Relaxed structures from a DFT study of the etch step (*O)2SiF2 + FNO(g) → (*O)SiF3 + *ONO (FNO breaking the Si-O back bond; once the site has reacted with 1 HF) on α-cristobalite SiO2(101) with 4.9 F per nm²

They can include metastable forms, forms that only their symmetry keeps from distorting, and reference structures, such as a clean host or a free molecule. Many lattices were held, and may come from another functional. Learned potentials proposed many of the starting structures, and made any amorphous part.

A slab (10 F, 9 H, 1 N, 57 O and 32 Si atoms), relaxed in r2SCAN+rVV10 with the first 40 atoms held:
109
Lattice="12.8567 0 0 -2.0524 12.6918 0 0 0 25" pbc="T T F"
H 7.08 2.814 6
H 3.353 5.987 6
H -0.375 9.16 6
H 8.755 12.333 6
H 1.73 0.184 6.474
H 10.859 3.357 6.474
H 7.132 6.53 6.474
H 3.405 9.703 6.474
O 5.86 1.102 7.332
O 2.133 4.275 7.332
O 11.262 7.448 7.332
O 7.535 10.621 7.332
Si 6.589 2.542 7.355
Si 2.862 5.715 7.355
Si -0.866 8.888 7.355
Si 8.264 12.061 7.355
Si 2.254 0.295 7.843
O 9.267 0.518 7.774
Si 11.383 3.467 7.843
O 5.539 3.691 7.774
Si 7.656 6.64 7.843
O 1.812 6.864 7.774
Si 3.929 9.813 7.843
O 10.941 10.037 7.774
O 0 2.816 7.898
O 9.129 5.989 7.898
O 5.402 9.162 7.898
O 1.675 12.335 7.898
Si 5.232 0.017 8.345
O 2.383 1.84 8.29
Si 1.505 3.19 8.345
O 11.512 5.013 8.29
Si 10.634 6.363 8.345
O 7.785 8.186 8.29
Si 6.907 9.536 8.345
O 4.058 11.358 8.29
O 7.806 2.577 8.414
O 4.078 5.75 8.414
O 0.351 8.923 8.414
O 9.481 12.096 8.414
Si 9.103 1.717 8.85
Si 5.378 4.892 8.847
Si 1.65 8.067 8.844
Si 10.78 11.239 8.843
O 10.407 2.673 8.867
O 6.683 5.844 8.867
O 2.955 9.019 8.868
O -0.772 12.193 8.868
O 5.26 0.65 9.83
O 1.532 3.816 9.835
O 10.663 6.989 9.835
O 6.93 10.175 9.829
O 8.902 1.125 10.338
O 5.177 4.304 10.337
O 1.439 7.485 10.333
O 10.585 10.646 10.33
O 5.82 8.269 11.244
Si 4.695 0.423 11.318
O 0.142 2.137 11.285
Si 0.928 3.551 11.306
O 9.299 5.337 11.332
Si 10.093 6.746 11.324
Si 6.367 9.801 11.293
O 2.009 11.634 11.413
O 3.533 1.51 11.63
O 5.148 10.803 11.646
O -0.101 4.729 11.691
O 9.076 7.932 11.716
Si 9.477 1.313 11.834
Si 5.752 4.389 11.847
O 3.543 6.987 11.85
Si 2.062 7.627 11.819
Si -1.67 10.832 11.819
O 7.235 3.748 11.92
O -0.187 10.197 11.901
O 10.927 0.612 11.973
O 9.671 2.881 12.19
O -1.545 12.393 12.215
Si 12.45 1.018 12.305
Si 8.739 4.187 12.31
Si 5.065 7.294 12.28
O 2.19 9.172 12.274
O 5.87 0.692 12.378
O 2.116 3.56 12.401
O 5.875 5.913 12.359
O 11.309 6.773 12.389
O 7.562 9.948 12.379
Si 1.324 10.524 12.354
H 4.787 10.698 12.537
Si 3.416 2.675 12.748
O 4.743 3.579 12.802
Si -0.24 5.916 12.777
O 1.081 6.835 12.822
Si 8.887 9.126 12.785
O 10.188 10.078 12.833
O 8.475 0.614 12.881
Si 7 0.525 13.498
F 5.072 8 13.691
F 12.545 1.595 13.769
F 8.78 4.731 13.785
F 1.337 11.057 13.835
F 3.227 2.025 14.164
F -0.44 5.306 14.207
F 8.696 8.532 14.224
F 4.727 11.803 14.166
F 6.795 1.644 14.571
O 8.851 11.877 15.126
N 10.338 0.161 15.193
F 6.86 12.607 15.754

A slab (10 F, 9 H, 1 N, 57 O and 32 Si atoms), relaxed in r2SCAN+rVV10 with the first 40 atoms held:
109
Lattice="12.8567 0 0 -2.0524 12.6918 0 0 0 25" pbc="T T F"
H 7.08 2.814 6
H 3.353 5.987 6
H -0.375 9.16 6
H 8.755 12.333 6
H 1.73 0.184 6.474
H 10.859 3.357 6.474
H 7.132 6.53 6.474
H 3.405 9.703 6.474
O 5.86 1.102 7.332
O 2.133 4.275 7.332
O 11.262 7.448 7.332
O 7.535 10.621 7.332
Si 6.589 2.542 7.355
Si 2.862 5.715 7.355
Si -0.866 8.888 7.355
Si 8.264 12.061 7.355
Si 2.254 0.295 7.843
O 9.267 0.518 7.774
Si 11.383 3.467 7.843
O 5.539 3.691 7.774
Si 7.656 6.64 7.843
O 1.812 6.864 7.774
Si 3.929 9.813 7.843
O 10.941 10.037 7.774
O 0 2.816 7.898
O 9.129 5.989 7.898
O 5.402 9.162 7.898
O 1.675 12.335 7.898
Si 5.232 0.017 8.345
O 2.383 1.84 8.29
Si 1.505 3.19 8.345
O 11.512 5.013 8.29
Si 10.634 6.363 8.345
O 7.785 8.186 8.29
Si 6.907 9.536 8.345
O 4.058 11.358 8.29
O 7.806 2.577 8.414
O 4.078 5.75 8.414
O 0.351 8.923 8.414
O 9.481 12.096 8.414
Si 9.097 1.715 8.846
Si 5.378 4.891 8.849
Si 1.651 8.068 8.846
Si 10.781 11.241 8.84
O 10.407 2.668 8.869
O 6.684 5.845 8.867
O 2.957 9.018 8.867
O -0.774 12.197 8.868
O 5.261 0.654 9.821
O 1.524 3.805 9.84
O 10.662 6.993 9.834
O 6.977 10.173 9.824
O 8.863 1.117 10.33
O 5.177 4.314 10.342
O 1.447 7.499 10.343
O 10.592 10.653 10.33
O 0.081 2.182 11.317
Si 0.925 3.566 11.317
Si 10.103 6.77 11.329
O 5.813 8.348 11.3
Si 6.389 9.866 11.292
Si 4.827 0.483 11.365
O 9.313 5.361 11.366
O 2.136 11.695 11.548
O 5.208 10.919 11.559
O 3.628 1.545 11.671
O -0.076 4.772 11.691
O 9.088 7.962 11.718
Si 9.425 1.317 11.821
Si 2.074 7.662 11.826
Si -1.637 10.868 11.804
O 7.231 3.79 11.928
Si 5.75 4.432 11.851
O 3.555 7.021 11.862
O -0.134 10.292 11.86
O 10.878 0.604 11.958
O 9.651 2.882 12.17
O -1.569 12.434 12.203
O 6.07 0.817 12.302
Si 12.395 1.033 12.296
Si 8.736 4.2 12.318
O 5.905 5.967 12.328
Si 5.073 7.335 12.304
O 2.203 9.204 12.278
O 2.107 3.537 12.411
O 11.326 6.815 12.386
O 7.599 10.017 12.375
Si 1.368 10.575 12.394
H 4.718 10.877 12.393
Si 3.446 2.708 12.771
O 4.719 3.686 12.829
Si -0.224 5.956 12.777
O 1.094 6.875 12.839
Si 8.916 9.172 12.768
O 10.234 10.103 12.832
O 8.479 0.634 12.941
Si 6.981 0.523 13.671
F 5.076 7.986 13.742
F 12.417 1.555 13.791
F 8.808 4.701 13.809
F 1.279 11.016 13.902
F 4.268 11.759 13.934
F 3.253 2.076 14.195
F -0.44 5.339 14.205
F 8.71 8.606 14.222
F 6.496 1.796 14.486
N 9.772 0.404 14.827
O 8.231 12.123 14.863
F 7.954 0.083 15.17

A slab (10 F, 9 H, 1 N, 57 O and 32 Si atoms), relaxed in r2SCAN+rVV10 with the first 40 atoms held:
109
Lattice="12.8567 0 0 -2.0524 12.6918 0 0 0 25" pbc="T T F"
H 7.08 2.814 6
H 3.353 5.987 6
H -0.375 9.16 6
H 8.755 12.333 6
H 1.73 0.184 6.474
H 10.859 3.357 6.474
H 7.132 6.53 6.474
H 3.405 9.703 6.474
O 5.86 1.102 7.332
O 2.133 4.275 7.332
O 11.262 7.448 7.332
O 7.535 10.621 7.332
Si 6.589 2.542 7.355
Si 2.862 5.715 7.355
Si -0.866 8.888 7.355
Si 8.264 12.061 7.355
Si 2.254 0.295 7.843
O 9.267 0.518 7.774
Si 11.383 3.467 7.843
O 5.539 3.691 7.774
Si 7.656 6.64 7.843
O 1.812 6.864 7.774
Si 3.929 9.813 7.843
O 10.941 10.037 7.774
O 0 2.816 7.898
O 9.129 5.989 7.898
O 5.402 9.162 7.898
O 1.675 12.335 7.898
Si 5.232 0.017 8.345
O 2.383 1.84 8.29
Si 1.505 3.19 8.345
O 11.512 5.013 8.29
Si 10.634 6.363 8.345
O 7.785 8.186 8.29
Si 6.907 9.536 8.345
O 4.058 11.358 8.29
O 7.806 2.577 8.414
O 4.078 5.75 8.414
O 0.351 8.923 8.414
O 9.481 12.096 8.414
Si 9.099 1.717 8.845
Si 1.65 8.064 8.844
Si 10.779 11.239 8.845
O 10.406 2.672 8.87
Si 5.377 4.891 8.85
O 6.683 5.842 8.869
O 2.952 9.021 8.867
O -0.775 12.198 8.868
O 5.258 0.642 9.849
O 1.503 3.891 9.792
O 10.671 6.983 9.838
O 6.981 10.155 9.83
O 8.871 1.119 10.328
O 5.179 4.294 10.341
O 1.452 7.463 10.329
O 10.603 10.642 10.334
Si 4.687 0.421 11.342
Si 1.071 3.64 11.317
Si 10.148 6.687 11.335
O 5.739 8.349 11.251
Si 6.383 9.835 11.3
O 0.534 2.127 11.434
O 9.475 5.221 11.354
O 1.921 11.668 11.382
O 11.173 0.736 11.556
Si 9.642 1.221 11.742
O 3.599 1.567 11.717
O 5.227 10.877 11.697
O 7.317 3.779 11.819
Si 5.836 4.409 11.819
O -0.055 4.697 11.776
Si 2.094 7.623 11.806
O 9.07 7.812 11.755
Si -1.64 10.777 11.823
O 3.563 6.96 11.854
O -0.169 10.118 11.904
H 5.553 11.713 12.068
O 2.376 3.86 12.235
O 2.239 9.178 12.213
Si 12.596 1.003 12.253
O 9.678 2.752 12.266
Si 8.813 4.104 12.311
O 5.935 5.947 12.291
Si 5.076 7.306 12.28
Si 1.34 10.502 12.326
O -1.48 12.323 12.269
O 5.884 0.55 12.437
O 11.372 6.789 12.384
O 7.608 9.897 12.367
Si 3.495 2.821 12.738
O 8.9 0.23 12.807
O 4.92 3.561 12.849
Si -0.192 5.932 12.814
O 1.124 6.853 12.837
Si 8.911 9.047 12.779
O 10.213 9.998 12.816
F 12.391 1.502 13.735
F 5.106 7.929 13.726
F 8.808 4.661 13.783
F 1.38 11.023 13.813
N 7.965 12.31 13.918
Si 6.225 0.57 14.005
F 3.036 2.331 14.154
F 8.707 8.506 14.24
F 7.181 1.764 14.35
F -0.407 5.37 14.263
F 4.806 11.901 14.451
O 7.441 11.821 14.783
F 4.93 0.75 14.862

A slab (10 F, 9 H, 1 N, 57 O and 32 Si atoms), relaxed in r2SCAN+rVV10 with the first 40 atoms held:
109
Lattice="12.8567 0 0 -2.0524 12.6918 0 0 0 25" pbc="T T F"
H 7.08 2.814 6
H 3.353 5.987 6
H -0.375 9.16 6
H 8.755 12.333 6
H 1.73 0.184 6.474
H 10.859 3.357 6.474
H 7.132 6.53 6.474
H 3.405 9.703 6.474
O 5.86 1.102 7.332
O 2.133 4.275 7.332
O 11.262 7.448 7.332
O 7.535 10.621 7.332
Si 6.589 2.542 7.355
Si 2.862 5.715 7.355
Si -0.866 8.888 7.355
Si 8.264 12.061 7.355
Si 2.254 0.295 7.843
O 9.267 0.518 7.774
Si 11.383 3.467 7.843
O 5.539 3.691 7.774
Si 7.656 6.64 7.843
O 1.812 6.864 7.774
Si 3.929 9.813 7.843
O 10.941 10.037 7.774
O 0 2.816 7.898
O 9.129 5.989 7.898
O 5.402 9.162 7.898
O 1.675 12.335 7.898
Si 5.232 0.017 8.345
O 2.383 1.84 8.29
Si 1.505 3.19 8.345
O 11.512 5.013 8.29
Si 10.634 6.363 8.345
O 7.785 8.186 8.29
Si 6.907 9.536 8.345
O 4.058 11.358 8.29
O 7.806 2.577 8.414
O 4.078 5.75 8.414
O 0.351 8.923 8.414
O 9.481 12.096 8.414
Si 9.102 1.717 8.846
Si 5.379 4.892 8.848
Si 1.651 8.067 8.844
Si 10.78 11.239 8.843
O 10.408 2.673 8.866
O 6.683 5.845 8.867
O 2.956 9.019 8.868
O -0.772 12.193 8.868
O 5.267 0.642 9.835
O 1.529 3.813 9.836
O 10.661 6.992 9.835
O 6.927 10.177 9.828
O 8.891 1.12 10.327
O 5.181 4.302 10.337
O 1.443 7.483 10.333
O 10.586 10.643 10.33
O 5.829 8.261 11.236
Si 4.706 0.412 11.325
O 0.167 2.133 11.317
Si 0.944 3.551 11.315
O 9.319 5.329 11.338
Si 10.103 6.743 11.328
Si 6.367 9.797 11.29
O 2.004 11.63 11.411
O 3.551 1.508 11.636
O -0.088 4.726 11.704
O 9.081 7.92 11.737
O 5.142 10.787 11.652
Si 9.488 1.3 11.814
Si 5.768 4.383 11.844
O 3.553 6.983 11.843
Si 2.072 7.625 11.816
Si -1.665 10.826 11.818
O 10.939 0.597 11.912
O 7.252 3.744 11.908
O -0.185 10.184 11.897
O 9.688 2.867 12.176
O -1.534 12.385 12.22
Si 12.446 1.002 12.305
Si 8.757 4.171 12.306
Si 5.076 7.288 12.273
O 2.198 9.171 12.27
O 5.873 0.656 12.4
O 2.146 3.575 12.394
O 5.886 5.908 12.357
O 11.325 6.777 12.385
O 7.563 9.944 12.374
Si 1.325 10.518 12.351
H 4.794 10.685 12.548
Si 3.435 2.676 12.749
O 4.769 3.57 12.805
Si -0.227 5.919 12.783
O 1.095 6.835 12.825
Si 8.889 9.13 12.787
O 10.19 10.079 12.836
O 8.487 0.6 12.851
Si 7.031 0.509 13.498
F 5.085 7.996 13.684
F 12.487 1.548 13.784
F 8.798 4.703 13.785
F 1.335 11.049 13.833
F 3.234 2.033 14.167
F -0.435 5.321 14.218
F 8.692 8.566 14.241
F 4.79 11.794 14.191
F 6.835 1.632 14.57
N 8.448 12.09 15.123
F 9.195 0.091 15.623
O 9.098 11.808 15.999

A slab (10 F, 9 H, 1 N, 57 O and 32 Si atoms), relaxed in r2SCAN+rVV10 with the first 40 atoms held:
109
Lattice="12.8567 0 0 -2.0524 12.6918 0 0 0 25" pbc="T T F"
H 7.08 2.814 6
H 3.353 5.987 6
H -0.375 9.16 6
H 8.755 12.333 6
H 1.73 0.184 6.474
H 10.859 3.357 6.474
H 7.132 6.53 6.474
H 3.405 9.703 6.474
O 5.86 1.102 7.332
O 2.133 4.275 7.332
O 11.262 7.448 7.332
O 7.535 10.621 7.332
Si 6.589 2.542 7.355
Si 2.862 5.715 7.355
Si -0.866 8.888 7.355
Si 8.264 12.061 7.355
Si 2.254 0.295 7.843
O 9.267 0.518 7.774
Si 11.383 3.467 7.843
O 5.539 3.691 7.774
Si 7.656 6.64 7.843
O 1.812 6.864 7.774
Si 3.929 9.813 7.843
O 10.941 10.037 7.774
O 0 2.816 7.898
O 9.129 5.989 7.898
O 5.402 9.162 7.898
O 1.675 12.335 7.898
Si 5.232 0.017 8.345
O 2.383 1.84 8.29
Si 1.505 3.19 8.345
O 11.512 5.013 8.29
Si 10.634 6.363 8.345
O 7.785 8.186 8.29
Si 6.907 9.536 8.345
O 4.058 11.358 8.29
O 7.806 2.577 8.414
O 4.078 5.75 8.414
O 0.351 8.923 8.414
O 9.481 12.096 8.414
Si 9.103 1.716 8.848
Si 5.378 4.892 8.847
Si 1.65 8.067 8.844
Si 10.78 11.239 8.845
O 10.407 2.673 8.866
O 6.683 5.844 8.866
O 2.955 9.019 8.868
O -0.772 12.193 8.868
O 5.266 0.647 9.832
O 1.531 3.816 9.835
O 10.666 6.991 9.834
O 6.92 10.177 9.829
O 8.898 1.121 10.333
O 5.179 4.3 10.335
O 1.443 7.484 10.333
O 10.584 10.647 10.332
O 5.819 8.262 11.235
Si 4.69 0.403 11.313
O 0.164 2.126 11.294
Si 0.936 3.546 11.309
O 9.306 5.336 11.33
Si 10.1 6.746 11.325
Si 6.367 9.794 11.295
O 1.991 11.619 11.381
O 3.538 1.497 11.635
O -0.095 4.719 11.702
O 9.082 7.929 11.72
O 5.147 10.79 11.673
Si 9.493 1.311 11.822
Si 5.764 4.381 11.841
O 3.548 6.981 11.848
Si 2.066 7.621 11.819
Si -1.674 10.826 11.823
O 10.94 0.605 11.94
O 7.248 3.741 11.907
O -0.194 10.18 11.902
O 9.691 2.88 12.171
O -1.535 12.385 12.223
Si 12.454 1.009 12.308
Si 8.752 4.179 12.301
Si 5.072 7.287 12.275
O 2.191 9.168 12.273
Si 1.318 10.515 12.338
O 5.855 0.634 12.395
O 2.136 3.564 12.394
O 5.881 5.905 12.356
O 11.318 6.769 12.386
O 7.562 9.937 12.377
H 4.787 10.653 12.56
Si 3.429 2.671 12.742
O 4.764 3.561 12.797
Si -0.235 5.911 12.783
O 1.088 6.828 12.822
Si 8.887 9.122 12.791
O 10.185 10.075 12.838
O 8.487 0.626 12.872
Si 7.015 0.537 13.486
F 5.086 7.995 13.684
F 12.527 1.587 13.771
F 8.791 4.708 13.782
F 1.339 11.077 13.812
F 3.237 2.025 14.163
F -0.438 5.309 14.215
F 8.692 8.523 14.227
F 4.816 11.855 14.247
F 6.819 1.69 14.53
O 2.542 0.038 16.278
N 1.607 12.558 16.278
F 1.936 11.194 16.918

A slab (10 F, 9 H, 1 N, 57 O and 32 Si atoms), relaxed in r2SCAN+rVV10 with the first 40 atoms held:
109
Lattice="12.8567 0 0 -2.0524 12.6918 0 0 0 25" pbc="T T F"
H 7.08 2.814 6
H 3.353 5.987 6
H -0.375 9.16 6
H 8.755 12.333 6
H 1.73 0.184 6.474
H 10.859 3.357 6.474
H 7.132 6.53 6.474
H 3.405 9.703 6.474
O 5.86 1.102 7.332
O 2.133 4.275 7.332
O 11.262 7.448 7.332
O 7.535 10.621 7.332
Si 6.589 2.542 7.355
Si 2.862 5.715 7.355
Si -0.866 8.888 7.355
Si 8.264 12.061 7.355
Si 2.254 0.295 7.843
O 9.267 0.518 7.774
Si 11.383 3.467 7.843
O 5.539 3.691 7.774
Si 7.656 6.64 7.843
O 1.812 6.864 7.774
Si 3.929 9.813 7.843
O 10.941 10.037 7.774
O 0 2.816 7.898
O 9.129 5.989 7.898
O 5.402 9.162 7.898
O 1.675 12.335 7.898
Si 5.232 0.017 8.345
O 2.383 1.84 8.29
Si 1.505 3.19 8.345
O 11.512 5.013 8.29
Si 10.634 6.363 8.345
O 7.785 8.186 8.29
Si 6.907 9.536 8.345
O 4.058 11.358 8.29
O 7.806 2.577 8.414
O 4.078 5.75 8.414
O 0.351 8.923 8.414
O 9.481 12.096 8.414
Si 9.103 1.716 8.848
Si 5.378 4.892 8.847
Si 1.65 8.067 8.844
Si 10.78 11.239 8.844
O 10.407 2.673 8.866
O 6.683 5.844 8.867
O 2.955 9.019 8.868
O -0.772 12.193 8.868
O 5.261 0.643 9.835
O 1.531 3.82 9.833
O 10.666 6.993 9.833
O 6.927 10.176 9.828
O 8.898 1.122 10.333
O 5.18 4.301 10.336
O 1.44 7.484 10.333
O 10.585 10.647 10.332
O 5.817 8.266 11.238
Si 4.692 0.409 11.321
O 0.166 2.13 11.294
Si 0.935 3.552 11.306
O 9.3 5.344 11.329
Si 10.096 6.752 11.323
Si 6.365 9.798 11.292
O 1.993 11.626 11.408
O 3.54 1.504 11.64
O 5.144 10.798 11.649
O -0.099 4.724 11.697
O 9.081 7.938 11.715
Si 9.493 1.316 11.821
Si 5.764 4.386 11.843
O 3.546 6.98 11.846
Si 2.064 7.621 11.818
Si -1.675 10.83 11.823
O 10.941 0.611 11.939
O 7.247 3.745 11.913
O -0.195 10.182 11.905
O 9.692 2.887 12.164
O -1.535 12.389 12.22
Si 12.455 1.013 12.307
Si 8.752 4.185 12.301
Si 5.068 7.29 12.276
O 2.19 9.167 12.274
Si 1.316 10.513 12.349
O 5.861 0.648 12.398
O 2.136 3.577 12.389
O 5.88 5.91 12.357
O 11.313 6.773 12.386
O 7.556 9.943 12.378
H 4.785 10.679 12.539
Si 3.425 2.682 12.743
O 4.763 3.569 12.801
Si -0.239 5.914 12.779
O 1.084 6.83 12.822
Si 8.884 9.129 12.789
O 10.181 10.083 12.839
O 8.49 0.636 12.875
Si 7.02 0.519 13.489
F 5.073 7.997 13.686
F 12.529 1.591 13.77
F 8.797 4.711 13.782
F 1.329 11.05 13.832
F 3.221 2.046 14.166
F -0.441 5.309 14.211
F 8.691 8.525 14.224
F 4.833 11.805 14.192
F 6.822 1.638 14.568
N 4.486 0.022 15.896
O 3.488 0.029 16.425
F 3.522 12.115 16.809

A slab (10 F, 9 H, 1 N, 57 O and 32 Si atoms), relaxed in r2SCAN+rVV10 with the first 40 atoms held:
109
Lattice="12.8567 0 0 -2.0524 12.6918 0 0 0 25" pbc="T T F"
H 7.08 2.814 6
H 3.353 5.987 6
H -0.375 9.16 6
H 8.755 12.333 6
H 1.73 0.184 6.474
H 10.859 3.357 6.474
H 7.132 6.53 6.474
H 3.405 9.703 6.474
O 5.86 1.102 7.332
O 2.133 4.275 7.332
O 11.262 7.448 7.332
O 7.535 10.621 7.332
Si 6.589 2.542 7.355
Si 2.862 5.715 7.355
Si -0.866 8.888 7.355
Si 8.264 12.061 7.355
Si 2.254 0.295 7.843
O 9.267 0.518 7.774
Si 11.383 3.467 7.843
O 5.539 3.691 7.774
Si 7.656 6.64 7.843
O 1.812 6.864 7.774
Si 3.929 9.813 7.843
O 10.941 10.037 7.774
O 0 2.816 7.898
O 9.129 5.989 7.898
O 5.402 9.162 7.898
O 1.675 12.335 7.898
Si 5.232 0.017 8.345
O 2.383 1.84 8.29
Si 1.505 3.19 8.345
O 11.512 5.013 8.29
Si 10.634 6.363 8.345
O 7.785 8.186 8.29
Si 6.907 9.536 8.345
O 4.058 11.358 8.29
O 7.806 2.577 8.414
O 4.078 5.75 8.414
O 0.351 8.923 8.414
O 9.481 12.096 8.414
Si 9.103 1.718 8.846
Si 5.379 4.892 8.847
Si 1.651 8.067 8.844
Si 10.78 11.239 8.843
O 10.407 2.673 8.866
O 6.683 5.845 8.866
O 2.956 9.019 8.868
O -0.772 12.193 8.868
O 5.268 0.641 9.836
O 1.53 3.817 9.835
O 10.664 6.994 9.834
O 6.927 10.178 9.827
O 8.893 1.12 10.327
O 5.181 4.301 10.337
O 1.443 7.482 10.333
O 10.586 10.644 10.33
O 5.827 8.266 11.24
Si 4.71 0.417 11.328
O 0.174 2.134 11.315
Si 0.947 3.553 11.315
O 9.317 5.332 11.332
Si 10.104 6.744 11.326
Si 6.369 9.8 11.292
O 2.011 11.635 11.424
O 3.555 1.512 11.637
O -0.086 4.726 11.707
O 9.084 7.923 11.734
O 5.148 10.794 11.658
Si 9.492 1.304 11.814
Si 5.77 4.385 11.843
O 3.553 6.981 11.842
Si 2.072 7.625 11.816
Si -1.662 10.827 11.817
O 10.944 0.603 11.911
O 7.253 3.745 11.905
O -0.181 10.187 11.894
O 9.691 2.872 12.17
O -1.532 12.386 12.219
Si 12.451 1.005 12.304
Si 8.758 4.175 12.301
Si 5.075 7.289 12.274
O 2.201 9.17 12.267
O 5.88 0.668 12.398
O 2.15 3.579 12.393
O 5.89 5.91 12.354
O 11.324 6.775 12.386
O 7.567 9.945 12.374
Si 1.327 10.517 12.355
H 4.81 10.699 12.559
Si 3.438 2.68 12.75
O 4.772 3.574 12.808
Si -0.227 5.92 12.784
O 1.094 6.837 12.826
Si 8.893 9.13 12.786
O 10.195 10.079 12.837
O 8.492 0.607 12.855
Si 7.034 0.52 13.499
F 5.082 7.993 13.687
F 12.495 1.554 13.781
F 8.8 4.707 13.781
F 1.329 11.037 13.84
F 3.236 2.036 14.167
F -0.434 5.323 14.219
F 8.696 8.565 14.239
F 4.788 11.806 14.193
F 6.84 1.643 14.571
N 8.477 12.095 15.125
F 9.207 0.071 15.618
O 9.082 11.737 16.006

A slab (10 F, 9 H, 1 N, 57 O and 32 Si atoms), relaxed in r2SCAN+rVV10 with the first 40 atoms held:
109
Lattice="12.8567 0 0 -2.0524 12.6918 0 0 0 25" pbc="T T F"
H 7.08 2.814 6
H 3.353 5.987 6
H -0.375 9.16 6
H 8.755 12.333 6
H 1.73 0.184 6.474
H 10.859 3.357 6.474
H 7.132 6.53 6.474
H 3.405 9.703 6.474
O 5.86 1.102 7.332
O 2.133 4.275 7.332
O 11.262 7.448 7.332
O 7.535 10.621 7.332
Si 6.589 2.542 7.355
Si 2.862 5.715 7.355
Si -0.866 8.888 7.355
Si 8.264 12.061 7.355
Si 2.254 0.295 7.843
O 9.267 0.518 7.774
Si 11.383 3.467 7.843
O 5.539 3.691 7.774
Si 7.656 6.64 7.843
O 1.812 6.864 7.774
Si 3.929 9.813 7.843
O 10.941 10.037 7.774
O 0 2.816 7.898
O 9.129 5.989 7.898
O 5.402 9.162 7.898
O 1.675 12.335 7.898
Si 5.232 0.017 8.345
O 2.383 1.84 8.29
Si 1.505 3.19 8.345
O 11.512 5.013 8.29
Si 10.634 6.363 8.345
O 7.785 8.186 8.29
Si 6.907 9.536 8.345
O 4.058 11.358 8.29
O 7.806 2.577 8.414
O 4.078 5.75 8.414
O 0.351 8.923 8.414
O 9.481 12.096 8.414
Si 9.1 1.716 8.846
Si 1.651 8.065 8.844
Si 10.78 11.239 8.845
O 10.406 2.672 8.869
Si 5.376 4.89 8.85
O 6.683 5.842 8.869
O 2.953 9.022 8.867
O -0.774 12.198 8.868
O 5.26 0.648 9.847
O 1.498 3.891 9.791
O 10.671 6.982 9.838
O 6.978 10.156 9.829
O 8.878 1.118 10.33
O 5.174 4.294 10.341
O 1.457 7.464 10.33
O 10.605 10.646 10.335
Si 4.701 0.432 11.345
Si 1.073 3.648 11.318
Si 10.151 6.689 11.337
O 5.745 8.354 11.261
Si 6.389 9.841 11.304
O 0.538 2.135 11.448
O 9.477 5.223 11.359
O 1.945 11.676 11.397
O 11.177 0.739 11.571
Si 9.644 1.223 11.746
O 3.606 1.57 11.725
O 5.238 10.882 11.712
O 7.316 3.778 11.808
Si 5.835 4.409 11.817
O -0.05 4.706 11.778
Si 2.1 7.628 11.806
O 9.074 7.815 11.756
Si -1.629 10.781 11.821
O 3.569 6.964 11.855
O -0.154 10.13 11.89
H 5.57 11.719 12.078
O 2.387 3.873 12.221
O 2.248 9.182 12.211
Si 12.602 1.007 12.264
O 9.677 2.754 12.27
Si 8.809 4.104 12.31
O 5.94 5.947 12.288
Si 5.081 7.307 12.285
Si 1.351 10.508 12.329
O -1.473 12.327 12.269
O 5.912 0.576 12.423
O 11.376 6.796 12.384
O 7.624 9.907 12.36
Si 3.494 2.829 12.739
O 8.898 0.227 12.806
Si -0.188 5.941 12.816
O 1.127 6.862 12.839
Si 8.922 9.053 12.777
O 10.229 9.997 12.815
O 4.923 3.564 12.854
F 12.404 1.499 13.749
F 5.113 7.92 13.735
F 8.789 4.66 13.782
F 1.379 11.019 13.819
N 7.959 12.315 13.931
Si 6.25 0.631 13.991
F 3.01 2.35 14.15
F 8.714 8.52 14.24
F 7.217 1.821 14.319
F -0.406 5.38 14.265
F 4.812 11.968 14.479
F 4.949 0.846 14.833
O 7.433 11.763 14.755
